Relaxed structures from a DFT study of Sc substituting for Al at the coincidence interface of Al3Sc(111) with O-terminated α-quartz SiO2(0001)

They can include metastable forms and reference structures, such as a clean host or a free molecule. Learned potentials proposed many of the starting structures, and made any amorphous part.

A periodic cell (Al59O48Sc21Si20), relaxed in r2SCAN with the first 24 atoms held:
148
Lattice="8.6688 5.0049 0 -8.6688 5.0049 0 -0.9895 0.6145 26.0755" pbc="T T T"
Si -1.861 3.516 21.544
Si -6.321 6.066 21.567
Si 2.376 6.011 21.687
Si -1.43 8.113 21.749
O 2.099 2.583 21.96
O -2.145 4.993 22.058
O 1.904 7.372 22.425
O -1.345 9.436 22.685
O -1.459 2.54 22.798
O 2.559 5.065 23.048
O -6.461 5.19 22.994
O -0.917 7.055 22.97
Al 2.22 3.282 23.623
Al -2.137 5.674 23.707
Al 2.312 8.431 23.849
Sc 6.624 5.895 24.072
Al -0.446 3.307 24.202
Sc 0.767 5.935 24.161
Al -0.732 8.459 24.285
Al -3.807 3.241 24.42
Al 3.835 5.717 24.376
Sc -4.898 5.806 24.434
Al -7.719 5.936 24.428
Al -3.647 8.241 24.405
Sc -1.041 3.59 0.395
Al 3.353 6.022 0.425
Sc 1.855 8.482 0.431
Al 0.377 1.061 0.507
Al 1.881 3.582 0.483
Al 0.404 6.035 0.496
Al -1.076 8.568 0.475
Al -3.924 3.547 0.64
Sc 4.718 3.498 0.649
Al -5.38 6.011 0.577
Al 6.217 6.019 0.566
Al -2.492 6.067 0.605
Al 1.877 6.854 2.849
Al -1.002 1.872 2.859
Sc 1.879 1.869 2.869
Al -5.361 4.35 2.888
Al -2.439 4.34 2.893
Al 0.423 4.362 2.853
Al 3.303 4.368 2.89
Al 6.217 4.365 2.924
Al -3.898 6.848 2.93
Sc 4.763 6.84 2.904
Sc -1.007 6.878 2.868
Al 0.433 9.378 2.851
Al 0.456 2.698 5.238
Al 3.353 2.689 5.248
Al -6.765 5.197 5.215
Sc -3.874 5.173 5.249
Al -0.982 5.187 5.236
Sc 1.914 5.192 5.231
Sc 7.686 5.199 5.236
Al 0.463 7.692 5.201
Al 3.37 7.675 5.249
Al -2.414 2.69 5.251
Al 4.803 5.183 5.274
Al -2.429 7.682 5.261
Sc 1.919 8.517 7.521
Al 0.456 1.005 7.587
Al -3.845 3.498 7.62
Sc -0.961 3.537 7.639
Al 1.937 3.529 7.601
Al -5.286 6.003 7.579
Al -2.449 5.989 7.613
Al 0.494 6.02 7.555
Al 3.395 6.015 7.64
Al 6.262 6.007 7.637
Al -0.965 8.518 7.558
Sc 4.814 3.498 7.662
Sc -0.925 6.795 9.844
Sc 1.967 1.829 9.878
Al -5.327 4.293 9.859
Al 2.002 6.853 9.935
Al 0.469 9.303 9.884
Al -0.919 1.806 9.975
Al 0.564 4.333 9.977
Al 6.409 4.315 10.015
Sc 4.881 6.846 10.041
Al -3.801 6.812 10.08
Al -2.338 4.304 10.207
Al 3.424 4.376 10.215
Al 0.538 5.954 12.047
Al -7.082 5.272 12.074
Al 2.124 3.047 12.387
Sc -4.267 4.688 12.392
Al 5.272 4.656 12.362
Sc -0.97 1.858 12.836
Sc -1.869 7.197 12.808
Al 2.24 7.763 12.79
O 0.554 3.262 13.333
O -4.699 2.892 13.425
O -8.51 5.242 13.387
O -3.524 6.229 13.512
O -0.514 5.656 13.629
O 5.805 6.076 13.562
O 3.226 3.159 13.773
O 1.388 8.081 14.334
Si 0.045 4.367 14.427
Si 4.642 6.828 14.45
Si -4.518 7.089 14.495
Si 0.346 9.221 14.666
O -1.129 8.502 14.925
O 3.548 5.768 14.98
O -1.135 3.413 15.062
O -5.451 5.942 15.162
O 1.118 4.78 15.545
O -3.55 7.765 15.611
O -3.441 2.593 15.742
O -7.864 5.134 15.934
Si 2.502 5.362 16.152
Si -2.15 8.271 16.202
Si -2.083 3.185 16.374
Si -6.348 5.505 16.421
O -5.655 4.192 17.032
O 6.334 4.677 16.952
O 3.14 4.202 17.082
O -2.28 4.614 17.069
O 2.179 6.66 17.055
O -1.548 7.155 17.199
O -1.461 2.11 17.408
O -6.364 6.698 17.497
Si 2.728 7.897 17.929
Si -1.739 5.787 18.05
Si 6.96 5.655 18.084
Si 2.77 3.081 18.188
O 4.114 7.488 18.637
O -0.325 10.034 18.599
O -0.309 5.399 18.669
O 1.633 8.277 19.042
O 1.527 3.582 19.054
O -4.611 7.853 19.138
O -2.834 5.952 19.212
O 5.929 5.762 19.329
Si 0.549 9.257 19.709
Si 0.418 4.469 19.782
Si 4.817 6.79 19.907
Si -3.791 6.863 20.134
O -0.662 3.488 20.449
O -0.403 8.248 20.532
O -7.406 5.394 20.585
O -3.177 2.892 20.834
O 3.699 5.999 20.78
O 1.114 5.433 20.878
O -4.832 5.903 20.927
O -2.884 7.752 21.148

A periodic cell (Al59O48Sc21Si20), relaxed in r2SCAN with the first 24 atoms held:
148
Lattice="8.6688 5.0049 0 -8.6688 5.0049 0 -0.9895 0.6145 26.0755" pbc="T T T"
Si -1.861 3.516 21.544
Si -6.321 6.066 21.567
Si 2.376 6.011 21.687
Si -1.43 8.113 21.749
O 2.099 2.583 21.96
O -2.145 4.993 22.058
O 1.904 7.372 22.425
O -1.345 9.436 22.685
O -1.459 2.54 22.798
O 2.559 5.065 23.048
O -6.461 5.19 22.994
O -0.917 7.055 22.97
Al 2.22 3.282 23.623
Al -2.137 5.674 23.707
Al 2.312 8.431 23.849
Sc 6.624 5.895 24.072
Al -0.446 3.307 24.202
Sc 0.767 5.935 24.161
Al -0.732 8.459 24.285
Al -3.807 3.241 24.42
Al 3.835 5.717 24.376
Sc -4.898 5.806 24.434
Al -7.719 5.936 24.428
Al -3.647 8.241 24.405
Sc -1.06 3.62 0.392
Al 3.338 6.053 0.426
Sc 1.834 8.509 0.444
Al 0.36 1.088 0.51
Al 1.857 3.617 0.496
Al 0.381 6.065 0.499
Al -1.095 8.594 0.478
Al -3.944 3.572 0.646
Al -5.399 6.039 0.579
Al 6.197 6.046 0.575
Al -2.52 6.093 0.619
Sc 4.695 3.529 0.656
Al -1.039 1.92 2.863
Sc 1.844 1.916 2.877
Al -5.398 4.398 2.905
Al -2.479 4.39 2.907
Al 0.388 4.413 2.865
Al 3.264 4.419 2.902
Al 6.178 4.415 2.934
Al -3.937 6.892 2.941
Sc -1.043 6.93 2.88
Al 1.841 6.909 2.873
Sc 4.723 6.893 2.916
Al 0.402 9.425 2.868
Al 0.407 2.764 5.236
Al -6.818 5.258 5.24
Sc 7.63 5.266 5.247
Al 0.418 7.766 5.224
Al -2.476 2.761 5.268
Al 3.295 2.757 5.26
Sc -3.926 5.242 5.284
Al -1.036 5.264 5.255
Sc 1.857 5.272 5.262
Al 4.744 5.259 5.287
Al -2.482 7.75 5.27
Al 3.311 7.753 5.277
Al 0.392 1.079 7.6
Sc -1.006 3.599 7.606
Al 1.86 3.618 7.613
Al -5.366 6.079 7.599
Al 0.417 6.099 7.602
Al 6.183 6.108 7.641
Al -1.03 8.597 7.559
Sc 1.866 8.586 7.606
Al -3.897 3.612 7.727
Sc 4.73 3.599 7.654
Al -2.512 6.053 7.678
Al 3.324 6.105 7.668
Sc 1.859 1.958 9.874
Al 6.327 4.474 9.92
Sc -0.991 6.996 9.887
Al 0.404 9.453 9.906
Al -1.014 1.893 9.985
Al -5.373 4.402 10.003
Al 0.507 4.508 10.024
Al -3.949 6.872 9.959
Al 1.846 6.887 10.106
Sc 4.729 6.903 10.073
Al 3.262 4.442 10.223
Sc -2.331 4.429 10.391
Al -7.146 5.43 12.099
Al -2.57 7.529 12.118
Al 5.136 4.918 12.236
Al 2.345 7.966 12.445
Al 2.222 2.995 12.484
Al -0.117 6.67 12.526
Sc -4.373 4.875 12.719
Sc -1.074 2.019 12.884
O 0.628 3.297 13.319
O -8.616 5.33 13.346
O -3.385 6.548 13.435
O -4.898 2.995 13.606
O 5.693 6.153 13.553
O 0.94 7.862 13.683
O -0.493 5.596 13.853
O 3.186 3.126 13.972
Si 0.113 4.293 14.5
Si 4.553 6.878 14.486
Si 0.297 9.162 14.465
Si -4.373 7.17 14.571
O 3.509 5.762 15.002
O -1.056 3.25 15.068
O -5.043 5.754 15.092
O -1.079 8.643 15.118
O -7.462 4.833 15.628
O 1.158 4.662 15.667
O -3.434 2.599 15.759
O -3.514 7.821 15.754
Si 2.504 5.37 16.215
Si -6.099 5.415 16.284
Si -2.095 8.302 16.327
Si -2.047 3.141 16.375
O -2.195 4.608 17.007
O 2.163 6.757 16.985
O 6.281 4.662 17.126
O -5.479 4.233 17.175
O 3.178 4.313 17.23
O -6.288 6.753 17.178
O -1.494 7.151 17.287
O -1.465 2.095 17.459
Si 2.784 7.89 17.958
Si 2.792 3.018 18.123
Si -1.679 5.739 18.056
Si 6.993 5.654 18.173
O -0.243 5.308 18.641
O 4.136 7.337 18.634
O -0.249 10.019 18.56
O 1.516 3.391 19.03
O -4.604 7.694 19.063
O 1.695 8.262 19.081
O -2.776 5.851 19.233
O 6.047 5.777 19.483
Si 0.584 9.242 19.709
Si 0.469 4.371 19.759
Si 4.853 6.765 19.959
Si -3.759 6.784 20.117
O -0.647 3.461 20.466
O -0.387 8.257 20.536
O -7.398 5.398 20.578
O -3.198 2.944 20.83
O 1.188 5.375 20.811
O 3.747 5.991 20.851
O -4.82 5.879 20.95
O -2.864 7.726 21.104

A slab (Al59O48Sc21Si20, net moment 1.6 μB), relaxed in r2SCAN with the first 24 atoms held:
148
Lattice="8.6688 5.0049 0 -8.6688 5.0049 0 0 0 38.53" pbc="T T F"
Si -1.861 3.516 15.063
Si -6.321 6.066 15.087
Si 2.376 6.011 15.206
Si -1.43 8.113 15.268
O 2.099 2.583 15.479
O -2.145 4.993 15.578
O 1.904 7.372 15.944
O 7.324 4.431 16.205
O -1.459 2.54 16.318
O -6.461 5.19 16.513
O -0.917 7.055 16.489
O 2.559 5.065 16.567
Al 2.22 3.282 17.142
Al -2.137 5.674 17.226
Al 2.312 8.431 17.369
Sc 6.624 5.895 17.591
Al -0.446 3.307 17.721
Sc 0.767 5.935 17.681
Al -0.732 8.459 17.805
Al 0.95 0.931 17.948
Al -3.807 3.241 17.94
Al 5.022 3.236 17.925
Al 3.835 5.717 17.895
Sc -4.898 5.806 17.953
O -3.626 6.889 6.497
O 5.612 6.521 6.592
O 0.32 4.588 6.687
O 1.13 9.074 6.747
O 3.015 3.186 7.559
O 6.409 5.556 7.61
O 1.834 8.016 7.744
Si -4.37 7.158 7.884
O 1.748 2.62 8.004
Si 0.679 3.916 8.087
Si 5.177 6.473 8.149
Si 0.674 9.011 8.297
O 3.816 5.803 8.624
O -4.994 5.879 8.666
O -0.739 8.431 8.75
O -0.552 3.215 8.883
O -3.35 7.869 8.941
O 1.303 5.028 9.097
O -3.14 2.672 9.158
O -7.523 5.138 9.351
Si 2.666 5.577 9.722
Si -2.022 8.301 9.71
Si -6.056 5.649 9.84
Si -1.786 3.174 9.891
O 2.302 6.988 10.438
O -2.106 4.619 10.54
O 6.356 4.719 10.456
O 2.458 1.957 10.777
O -5.456 4.479 10.8
O 3.226 4.531 10.847
O -1.65 7.219 10.863
O -1.449 2.135 11.103
Si 2.853 8.082 11.474
Si 6.972 5.641 11.628
Si -1.725 5.784 11.573
Si 2.835 3.216 11.694
O 8.357 4.976 12.12
O 4.175 7.494 12.188
O -0.291 5.448 12.254
O 1.541 3.552 12.599
O 1.725 8.307 12.621
O 4.067 2.843 12.694
O -2.842 5.86 12.759
O 5.951 5.702 12.912
Si 0.579 9.247 13.228
Si 0.431 4.46 13.298
Si 4.848 6.76 13.435
Si -3.779 6.827 13.635
O -0.647 3.488 14.001
O -7.426 5.407 14.134
O -0.359 8.246 14.097
O 3.715 5.997 14.338
O -3.177 2.853 14.413
O 1.113 5.4 14.445
O -4.818 5.903 14.5
O -2.872 7.712 14.687
Sc -2.07 4.221 20.001
Al 2.329 6.653 20.023
Sc 0.825 9.112 20.044
Al -0.651 1.691 20.104
Al 0.842 4.216 20.104
Al 6.562 4.189 20.08
Al -0.626 6.665 20.104
Al 2.264 1.636 20.179
Sc 3.679 4.128 20.249
Al -4.955 4.169 20.237
Al -3.533 6.697 20.224
Al 5.187 6.65 20.172
Al -2.069 2.506 22.468
Sc 0.817 2.507 22.487
Al 3.707 2.482 22.537
Al -6.42 4.989 22.498
Al -3.507 4.982 22.509
Al -0.635 5.005 22.467
Al 2.236 5.01 22.505
Al 5.154 5.008 22.526
Al 8.045 5.006 22.473
Sc -2.066 7.519 22.491
Al 0.811 7.497 22.476
Sc 3.695 7.483 22.507
Al 0.812 0.834 24.841
Sc 6.599 5.836 24.843
Al -3.517 3.338 24.86
Al -0.633 3.338 24.867
Al 2.24 3.338 24.872
Al 5.151 3.335 24.858
Sc -4.972 5.836 24.862
Al -2.074 5.843 24.872
Sc 0.806 5.841 24.871
Al 3.7 5.842 24.864
Al -0.627 8.336 24.851
Al 2.255 8.335 24.856
Al -0.629 1.669 27.206
Al 2.253 1.676 27.22
Al -4.964 4.181 27.216
Sc -2.077 4.175 27.23
Sc 3.698 4.18 27.208
Al 6.597 4.17 27.208
Al -3.524 6.683 27.208
Al 2.258 6.675 27.226
Al 5.154 6.676 27.212
Sc 0.82 9.176 27.199
Al 0.789 4.199 27.317
Al -0.624 6.647 27.313
Al -2.045 2.487 29.537
Al -3.527 5.049 29.541
Sc 0.818 2.404 29.586
Al 3.672 2.542 29.58
Al -6.421 4.935 29.609
Al 2.195 5.012 29.639
Al 5.072 5.039 29.611
Al 8.05 4.97 29.578
Al 0.781 7.467 29.64
Sc 3.724 7.527 29.568
Sc -2.166 7.577 29.579
Sc -0.691 4.979 30.391
Al 2.254 3.371 31.875
Sc -4.905 5.848 31.856
Al 3.578 5.798 31.928
Sc 6.617 5.901 31.852
Al -0.613 8.336 31.869
Al 2.153 8.275 31.926
Al 0.871 0.638 32.011
Al 4.999 3.502 32.016

A slab (Al59O48Sc21Si20, net moment 2.5 μB), relaxed in r2SCAN with the first 24 atoms held:
148
Lattice="8.6688 5.0049 0 -8.6688 5.0049 0 0 0 38.53" pbc="T T F"
Si -1.861 3.516 15.063
Si -6.321 6.066 15.087
Si 2.376 6.011 15.206
Si -1.43 8.113 15.268
O 2.099 2.583 15.479
O -2.145 4.993 15.578
O 1.904 7.372 15.944
O 7.324 4.431 16.205
O -1.459 2.54 16.318
O -6.461 5.19 16.513
O -0.917 7.055 16.489
O 2.559 5.065 16.567
Al 2.22 3.282 17.142
Al -2.137 5.674 17.226
Al 2.312 8.431 17.369
Sc 6.624 5.895 17.591
Al -0.446 3.307 17.721
Sc 0.767 5.935 17.681
Al -0.732 8.459 17.805
Al 0.95 0.931 17.948
Al -3.807 3.241 17.94
Al 5.022 3.236 17.925
Al 3.835 5.717 17.895
Sc -4.898 5.806 17.953
O -3.628 6.889 6.495
O 5.615 6.519 6.592
O 0.318 4.589 6.688
O 1.133 9.072 6.747
O 3.016 3.187 7.559
O 6.409 5.553 7.611
O 1.836 8.015 7.746
Si -4.37 7.159 7.883
O 1.748 2.621 8.003
Si 0.679 3.916 8.087
Si 5.178 6.472 8.149
Si 0.676 9.011 8.297
O 3.816 5.803 8.624
O -4.994 5.88 8.666
O -0.738 8.431 8.749
O -0.551 3.215 8.883
O -3.349 7.869 8.94
O 1.304 5.028 9.097
O -3.139 2.672 9.157
O -7.522 5.138 9.35
Si 2.666 5.578 9.722
Si -2.021 8.302 9.709
Si -6.056 5.65 9.84
Si -1.786 3.174 9.89
O 2.303 6.989 10.438
O -2.107 4.619 10.539
O 6.357 4.719 10.455
O 2.458 1.958 10.777
O -5.456 4.48 10.8
O 3.226 4.531 10.847
O -1.649 7.219 10.862
O -1.449 2.135 11.102
Si 2.853 8.083 11.474
Si 6.972 5.641 11.628
Si -1.724 5.784 11.573
Si 2.835 3.217 11.694
O 8.357 4.976 12.121
O 4.176 7.496 12.188
O -0.291 5.449 12.253
O 1.541 3.553 12.599
O 1.725 8.307 12.62
O 4.067 2.843 12.694
O -2.841 5.861 12.759
O 5.951 5.702 12.911
Si 0.579 9.247 13.228
Si 0.431 4.461 13.298
Si 4.848 6.76 13.435
Si -3.779 6.827 13.635
O -0.648 3.489 14
O -7.425 5.407 14.133
O -0.358 8.246 14.097
O 3.714 5.998 14.336
O -3.177 2.853 14.414
O 1.112 5.4 14.446
O -4.818 5.903 14.5
O -2.872 7.712 14.687
Sc -2.07 4.224 19.995
Al 2.33 6.654 20.022
Sc 0.825 9.114 20.046
Al -0.651 1.693 20.105
Al 0.843 4.218 20.103
Al 6.562 4.192 20.078
Al -0.626 6.666 20.102
Al 2.266 1.638 20.179
Al -4.956 4.17 20.239
Al -3.532 6.698 20.224
Al 5.187 6.65 20.173
Sc 3.681 4.128 20.251
Al -2.069 2.508 22.465
Sc 0.82 2.509 22.485
Al 3.71 2.483 22.54
Al -6.418 4.992 22.503
Al -3.507 4.984 22.508
Al -0.635 5.007 22.46
Al 2.239 5.01 22.502
Al 5.153 5.009 22.53
Al 8.045 5.012 22.475
Sc -2.065 7.524 22.486
Al 0.812 7.501 22.473
Sc 3.694 7.483 22.509
Al 0.812 0.841 24.847
Sc 6.594 5.842 24.849
Al -0.627 8.344 24.85
Al -3.52 3.338 24.854
Al -0.63 3.342 24.851
Al 2.25 3.339 24.875
Al 5.153 3.336 24.866
Sc -4.968 5.837 24.873
Al -2.073 5.848 24.856
Sc 0.813 5.846 24.855
Al 3.702 5.84 24.873
Al 2.254 8.341 24.86
Al -0.635 1.675 27.207
Al 2.263 1.674 27.241
Al -4.967 4.178 27.221
Sc -2.076 4.179 27.196
Sc 3.702 4.173 27.236
Al 6.595 4.172 27.215
Al -3.528 6.677 27.232
Al -0.629 6.67 27.241
Al 5.15 6.678 27.215
Sc 0.815 9.18 27.209
Al 0.807 4.185 27.251
Al 2.243 6.665 27.253
Sc 0.793 2.445 29.57
Al -2.057 2.55 29.554
Al -6.431 4.954 29.624
Al -3.474 5.014 29.587
Al 5.091 5.035 29.628
Al 8.043 4.983 29.578
Sc -2.128 7.536 29.576
Sc 3.734 7.542 29.566
Al 3.658 2.554 29.687
Al -0.603 4.997 29.715
Al 2.202 4.997 29.724
Al 0.765 7.449 29.671
Sc 6.632 5.943 31.85
Sc -4.892 5.748 31.912
Al 3.608 5.821 31.896
Al 2.11 8.206 31.916
Al -0.625 8.441 31.891
Al 4.991 3.458 32.041
Al 0.873 0.642 32.059
Sc 2.05 3.356 32.225

A slab (Al59O48Sc21Si20, net moment 1.6 μB), relaxed in r2SCAN with the first 24 atoms held:
148
Lattice="8.6688 5.0049 0 -8.6688 5.0049 0 0 0 38.53" pbc="T T F"
Si -1.861 3.516 15.063
Si -6.321 6.066 15.087
Si 2.376 6.011 15.206
Si -1.43 8.113 15.268
O 2.099 2.583 15.479
O -2.145 4.993 15.578
O 1.904 7.372 15.944
O 7.324 4.431 16.205
O -1.459 2.54 16.318
O -6.461 5.19 16.513
O -0.917 7.055 16.489
O 2.559 5.065 16.567
Al 2.22 3.282 17.142
Al -2.137 5.674 17.226
Al 2.312 8.431 17.369
Sc 6.624 5.895 17.591
Al -0.446 3.307 17.721
Sc 0.767 5.935 17.681
Al -0.732 8.459 17.805
Al 0.95 0.931 17.948
Al -3.807 3.241 17.94
Al 5.022 3.236 17.925
Al 3.835 5.717 17.895
Sc -4.898 5.806 17.953
O -3.625 6.89 6.498
O 5.613 6.522 6.591
O 0.318 4.587 6.687
O 1.129 9.074 6.746
O 3.015 3.186 7.559
O 6.409 5.557 7.609
O 1.834 8.016 7.743
Si -4.37 7.159 7.885
O 1.748 2.62 8.005
Si 0.678 3.915 8.087
Si 5.177 6.474 8.148
Si 0.674 9.011 8.296
O 3.817 5.803 8.623
O -4.994 5.879 8.666
O -0.74 8.431 8.749
O -0.551 3.214 8.883
O -3.35 7.869 8.942
O 1.304 5.028 9.096
O -3.14 2.673 9.157
O -7.522 5.137 9.35
Si 2.666 5.577 9.721
Si -2.022 8.301 9.71
Si -6.056 5.649 9.84
Si -1.786 3.174 9.891
O 2.303 6.988 10.438
O -2.106 4.619 10.54
O 6.356 4.719 10.456
O 2.458 1.957 10.777
O -5.456 4.479 10.8
O 3.226 4.53 10.846
O -1.649 7.219 10.863
O -1.45 2.135 11.103
Si 2.853 8.082 11.474
Si 6.971 5.641 11.628
Si -1.724 5.784 11.573
Si 2.835 3.216 11.694
O 8.357 4.976 12.12
O 4.176 7.495 12.188
O -0.291 5.448 12.254
O 1.541 3.553 12.599
O 1.724 8.306 12.619
O 4.067 2.843 12.694
O -2.842 5.86 12.759
O 5.951 5.702 12.912
Si 0.579 9.247 13.227
Si 0.431 4.46 13.298
Si 4.848 6.76 13.435
Si -3.779 6.827 13.635
O -0.648 3.489 14
O -7.425 5.407 14.133
O -0.358 8.246 14.097
O 3.714 5.997 14.337
O -3.177 2.853 14.414
O 1.112 5.4 14.446
O -4.817 5.903 14.5
O -2.872 7.712 14.687
Sc -2.07 4.223 19.993
Al 2.33 6.653 20.023
Sc 0.825 9.113 20.044
Al -0.65 1.693 20.106
Al 0.844 4.216 20.104
Al 6.563 4.193 20.079
Al -0.624 6.666 20.103
Al 2.266 1.636 20.18
Al -4.955 4.171 20.24
Al -3.534 6.698 20.224
Al 5.189 6.65 20.174
Sc 3.682 4.128 20.254
Al -2.067 2.507 22.465
Sc 0.822 2.51 22.49
Al 3.711 2.482 22.542
Al -6.419 4.99 22.501
Al -3.506 4.982 22.503
Al -0.633 5.008 22.458
Al 2.24 5.01 22.506
Al 5.156 5.011 22.533
Al 8.046 5.012 22.472
Sc -2.067 7.526 22.484
Al 0.812 7.499 22.471
Sc 3.693 7.48 22.513
Al 0.815 0.843 24.845
Al -3.523 3.335 24.849
Al -2.074 5.85 24.846
Al -0.626 8.345 24.843
Al -0.622 3.343 24.852
Al 2.247 3.342 24.89
Al 5.152 3.339 24.867
Sc -4.973 5.832 24.869
Sc 0.81 5.848 24.854
Al 3.699 5.841 24.886
Sc 6.602 5.846 24.853
Al 2.252 8.335 24.86
Al -0.618 1.687 27.22
Al -4.968 4.167 27.206
Sc -2.089 4.165 27.163
Sc 3.714 4.169 27.245
Al 6.6 4.178 27.223
Al -3.519 6.682 27.213
Al -0.629 6.665 27.226
Al 5.158 6.663 27.23
Sc 0.818 9.2 27.193
Al 2.265 1.682 27.254
Al 0.815 4.2 27.312
Al 2.243 6.653 27.294
Al -3.45 5.014 29.509
Al -2.045 2.506 29.555
Al 3.714 2.497 29.628
Al -6.393 4.96 29.606
Al 8.074 4.983 29.591
Sc -2.092 7.532 29.578
Al 0.771 7.548 29.612
Sc 3.787 7.564 29.596
Sc 0.801 2.428 29.668
Al -0.695 4.966 29.659
Al 5.1 5.027 29.669
Sc 2.143 5.081 29.985
Sc -4.766 5.601 31.872
Sc 6.728 5.926 31.906
Al 2.167 8.096 31.885
Al -0.548 8.426 31.93
Al 2.489 3.128 32.041
Al 5.153 3.413 32.028
Al 1.016 0.594 32.072
Al 3.847 5.764 32.131

A slab (Al59O48Sc21Si20, net moment 0.4 μB), relaxed in r2SCAN with the first 24 atoms held:
148
Lattice="8.6688 5.0049 0 -8.6688 5.0049 0 0 0 38.53" pbc="T T F"
Si -1.861 3.516 15.063
Si -6.321 6.066 15.087
Si 2.376 6.011 15.206
Si -1.43 8.113 15.268
O 2.099 2.583 15.479
O -2.145 4.993 15.578
O 1.904 7.372 15.944
O 7.324 4.431 16.205
O -1.459 2.54 16.318
O -6.461 5.19 16.513
O -0.917 7.055 16.489
O 2.559 5.065 16.567
Al 2.22 3.282 17.142
Al -2.137 5.674 17.226
Al 2.312 8.431 17.369
Sc 6.624 5.895 17.591
Al -0.446 3.307 17.721
Sc 0.767 5.935 17.681
Al -0.732 8.459 17.805
Al 0.95 0.931 17.948
Al -3.807 3.241 17.94
Al 5.022 3.236 17.925
Al 3.835 5.717 17.895
Sc -4.898 5.806 17.953
O -3.623 6.886 6.497
O 5.619 6.517 6.591
O 0.318 4.588 6.689
O 1.128 9.078 6.746
O 3.017 3.185 7.556
O 6.416 5.555 7.613
O 1.836 8.02 7.741
Si -4.368 7.158 7.883
O 1.75 2.62 8.001
Si 0.681 3.916 8.088
Si 5.182 6.472 8.148
Si 0.675 9.013 8.297
O 3.821 5.801 8.623
O -4.992 5.879 8.667
O -0.735 8.427 8.753
O -0.547 3.215 8.887
O -3.348 7.87 8.939
O 1.309 5.028 9.095
O -3.137 2.674 9.154
O -7.522 5.139 9.351
Si 2.67 5.579 9.721
Si -2.021 8.301 9.71
Si -6.055 5.652 9.84
Si -1.785 3.175 9.89
O 2.307 6.992 10.433
O -2.107 4.62 10.539
O 6.357 4.72 10.454
O 2.458 1.962 10.774
O -5.457 4.484 10.803
O 3.229 4.535 10.849
O -1.653 7.22 10.865
O -1.452 2.136 11.103
Si 2.854 8.084 11.473
Si 6.971 5.641 11.628
Si -1.725 5.784 11.574
Si 2.836 3.218 11.694
O 8.356 4.977 12.121
O 4.175 7.497 12.188
O -0.292 5.449 12.253
O 1.541 3.554 12.599
O 1.722 8.304 12.617
O 4.067 2.842 12.694
O -2.842 5.858 12.76
O 5.949 5.702 12.911
Si 0.579 9.246 13.227
Si 0.431 4.461 13.298
Si 4.847 6.761 13.435
Si -3.779 6.827 13.636
O -0.648 3.489 14
O -7.423 5.406 14.132
O -0.359 8.246 14.097
O 3.714 5.998 14.336
O -3.177 2.853 14.414
O 1.112 5.4 14.446
O -4.817 5.903 14.501
O -2.872 7.712 14.687
Sc -2.068 4.224 19.995
Al 2.331 6.654 20.022
Sc 0.825 9.114 20.046
Al -0.651 1.692 20.105
Al 0.845 4.216 20.102
Al 6.564 4.192 20.08
Al -0.625 6.667 20.102
Al 2.265 1.638 20.178
Al -4.954 4.17 20.239
Al -3.531 6.698 20.223
Al 5.188 6.651 20.174
Sc 3.682 4.129 20.252
Al -2.068 2.506 22.465
Sc 0.822 2.509 22.483
Al 3.712 2.48 22.54
Al -6.418 4.99 22.503
Al -3.507 4.982 22.505
Al -0.633 5.007 22.458
Al 2.242 5.01 22.503
Al 5.155 5.009 22.532
Al 8.048 5.012 22.476
Sc -2.062 7.525 22.487
Al 0.814 7.502 22.473
Sc 3.695 7.481 22.512
Al 0.813 0.838 24.848
Al -0.626 3.34 24.844
Sc 0.816 5.845 24.849
Al -3.524 3.334 24.853
Al 2.253 3.339 24.873
Al 5.154 3.337 24.866
Sc -4.967 5.833 24.869
Al 3.702 5.839 24.883
Sc 6.596 5.84 24.855
Al -2.07 5.851 24.85
Al -0.622 8.346 24.852
Al 2.254 8.338 24.867
Al -0.632 1.678 27.214
Al 2.259 1.668 27.228
Al -4.971 4.168 27.218
Sc -2.077 4.173 27.168
Al 0.809 4.194 27.248
Sc 3.7 4.164 27.243
Al 6.595 4.179 27.23
Al -3.512 6.676 27.21
Al -0.623 6.667 27.236
Al 5.143 6.667 27.239
Sc 0.811 9.175 27.228
Al 2.252 6.665 27.259
Al -3.466 5.006 29.527
Sc 0.806 2.488 29.563
Al 3.725 2.499 29.611
Al -2.067 2.554 29.561
Al -6.445 4.965 29.621
Al 8.033 5.039 29.589
Sc -2.092 7.531 29.577
Sc 3.709 7.544 29.604
Al -0.627 5.018 29.651
Al 2.21 5.004 29.746
Al 5.048 5.034 29.7
Al 0.795 7.445 29.776
Sc -4.796 5.709 31.856
Sc 6.601 5.978 31.909
Al -0.597 8.517 31.915
Al 0.913 0.792 31.975
Al 2.402 3.2 31.96
Al 5.138 3.492 32.005
Al 2.113 8.447 31.993
Sc 3.468 5.88 32.279
